Relaxed structures: Cmcm SrSn(010) on Fm-3m Au(111)

2 cells of SrSn(010) on 6 of Au(111), with [100] along [1-21]; the film is strained by −0.7% and −3.1% in the plane and +1.1% along its normal. The learned potential PET-MAD placed the film on the substrate, for up to three pairs of terminations. DFT then relaxed up to 6 Å on each side of the interface, with the rest of the substrate held and the rest of the film rigid, and the same atoms of each slab alone.

The strained slab of Cmcm SrSn(010) alone (8 Sn and 8 Sr atoms), relaxed in r2SCAN+rVV10:
16
Lattice="0 5.0357 0 -8.722 0 0 0 0 22.4" pbc="T T F"
Sr -6.577 1.929 6.539
Sr -2.216 1.929 6.539
Sn -4.396 4.447 7.124
Sn -0.035 4.447 7.123
Sn -6.577 4.447 9.094
Sn -2.216 4.447 9.094
Sr -4.397 1.929 9.835
Sr -0.036 1.929 9.835
Sr -6.577 4.448 12.555
Sr -2.216 4.448 12.555
Sn -4.395 1.929 13.283
Sn -0.034 1.929 13.283
Sn -6.576 1.93 15.256
Sn -2.215 1.93 15.256
Sr -4.394 4.45 15.796
Sr -0.033 4.45 15.796
